Relaxed structures: Pm-3m TmAu(110) on Fm-3m Ir(111)

4 cells of TmAu(110) on 11 of Ir(111), with [001] along [2-31]; the film is strained by +3.5% and −3.0% in the plane and −0.3% along its normal. The learned potential PET-MAD placed the film on the substrate, for up to three pairs of terminations. DFT then relaxed up to 6 Å on each side of the interface, with the rest of the substrate held and the rest of the film rigid, and the same atoms of each slab alone.

The interface (20 Au, 66 Ir and 20 Tm atoms), relaxed in r2SCAN+rVV10:
106
Lattice="-1.355 7.0409 0 -9.4852 -2.347 0 0 0 38.4" pbc="T T F"
Ir -8.126 -1.566 7.279
Ir -9.481 0.781 7.279
Ir -6.771 0.781 7.279
Ir -4.061 0.781 7.279
Ir -1.351 0.781 7.279
Ir -8.126 3.128 7.279
Ir -5.416 3.128 7.279
Ir -2.706 3.128 7.279
Ir -6.771 5.475 7.279
Ir -4.061 5.475 7.279
Ir -1.351 5.475 7.279
Ir -9.482 -0.784 9.443
Ir -6.773 -0.784 9.443
Ir -4.062 -0.784 9.443
Ir -8.127 1.563 9.443
Ir -5.417 1.563 9.443
Ir -2.707 1.563 9.443
Ir -9.482 3.91 9.443
Ir -6.773 3.91 9.443
Ir -4.062 3.91 9.443
Ir -1.352 3.91 9.443
Ir -2.707 6.257 9.443
Ir -8.13 0 11.645
Ir -5.42 0 11.645
Ir -2.71 0 11.645
Ir 0 0 11.645
Ir -9.485 2.347 11.645
Ir -6.775 2.347 11.645
Ir -4.065 2.347 11.645
Ir -1.355 2.347 11.645
Ir -8.13 4.694 11.645
Ir -5.42 4.694 11.645
Ir -2.71 4.694 11.645
Ir -9.477 0.786 13.846
Ir -5.415 3.139 13.848
Ir -4.052 5.479 13.85
Ir -8.117 -1.557 13.859
Ir -6.768 0.783 13.865
Ir -4.047 0.786 13.852
Ir -1.349 0.797 13.855
Ir -8.122 3.136 13.858
Ir -2.7 3.131 13.863
Ir -6.772 5.479 13.852
Ir -1.351 5.484 13.857
Ir -4.074 -0.798 16.018
Ir -8.15 1.561 16.046
Ir -5.396 1.57 16.015
Ir -1.339 3.929 16.047
Ir -2.708 6.3 16.038
Ir -9.475 -0.786 16.057
Ir -6.761 -0.778 16.1
Ir -2.697 1.572 16.105
Ir -9.47 3.907 16.052
Ir -6.778 3.923 16.076
Ir -4.075 3.902 16.05
Ir -2.716 4.732 18.141
Ir -5.34 0.049 18.233
Ir -6.747 2.306 18.175
Ir -9.482 -2.327 18.254
Ir -8.128 0.026 18.261
Ir -2.712 -0.016 18.294
Ir -9.462 2.374 18.309
Ir -4.025 2.382 18.282
Ir -1.323 2.382 18.339
Ir -5.408 4.693 18.267
Ir -8.127 4.682 18.35
Tm -6.547 -0.529 20.569
Tm -1.439 0.761 20.621
Tm -6.87 3.234 20.602
Tm -2.396 4.09 20.618
Au -9.141 0.827 20.72
Au -9.69 4.037 20.711
Au -4.881 5.634 20.771
Au -4.44 1.657 20.852
Tm -8.68 -1.063 23.117
Au -6.584 1.302 23.128
Tm -9.33 2.449 23.115
Tm -4.621 3.629 23.117
Au -2.544 5.982 23.125
Tm -3.92 0.095 23.182
Au -1.893 2.475 23.232
Au -7.349 4.809 23.225
Tm -6.307 -0.474 25.556
Au -9.017 0.7 25.556
Tm -1.564 0.7 25.556
Au -4.274 1.873 25.556
Tm -6.984 3.047 25.556
Au -9.694 4.22 25.556
Tm -2.242 4.22 25.556
Au -4.952 5.394 25.556
Tm -8.681 -1.058 28.096
Tm -3.938 0.116 28.096
Tm -9.358 2.463 28.096
Tm -4.616 3.636 28.096
Au -6.647 1.293 28.338
Au -1.904 2.466 28.338
Au -7.324 4.813 28.338
Au -2.582 5.987 28.338
Au -9.021 0.709 30.458
Au -4.278 1.883 30.458
Au -9.698 4.23 30.458
Au -4.956 5.403 30.458
Tm -6.311 -0.464 30.804
Tm -1.569 0.71 30.804
Tm -6.989 3.057 30.804
Tm -2.246 4.23 30.804

The strained slab of Pm-3m TmAu(110) alone (20 Au and 20 Tm atoms), relaxed in r2SCAN+rVV10:
40
Lattice="-1.355 7.0409 0 -9.4852 -2.347 0 0 0 24" pbc="T T F"
Tm -6.254 -0.482 7.067
Tm -1.508 0.693 7.066
Tm -6.928 3.04 7.066
Tm -2.189 4.212 7.067
Au -8.963 0.694 7.318
Au -4.219 1.863 7.317
Au -9.639 4.21 7.316
Au -4.898 5.388 7.317
Au -6.586 1.278 9.488
Au -1.855 2.455 9.491
Au -7.275 4.802 9.49
Au -2.521 5.972 9.487
Tm -8.628 -1.068 9.588
Tm -3.878 0.105 9.589
Tm -9.298 2.453 9.589
Tm -4.563 3.626 9.588
Tm -6.252 -0.484 11.991
Au -8.962 0.69 11.991
Tm -1.51 0.69 11.991
Au -4.22 1.863 11.991
Tm -6.93 3.037 11.991
Au -9.64 4.21 11.991
Tm -2.187 4.21 11.991
Au -4.897 5.384 11.991
Tm -8.626 -1.067 14.531
Tm -3.884 0.106 14.531
Tm -9.304 2.453 14.531
Tm -4.561 3.626 14.531
Au -6.592 1.283 14.773
Au -1.849 2.456 14.773
Au -7.27 4.803 14.773
Au -2.527 5.977 14.773
Au -8.966 0.7 16.893
Au -4.224 1.873 16.893
Au -9.644 4.22 16.893
Au -4.901 5.393 16.893
Tm -6.257 -0.474 17.238
Tm -1.514 0.7 17.238
Tm -6.934 3.047 17.238
Tm -2.192 4.22 17.238
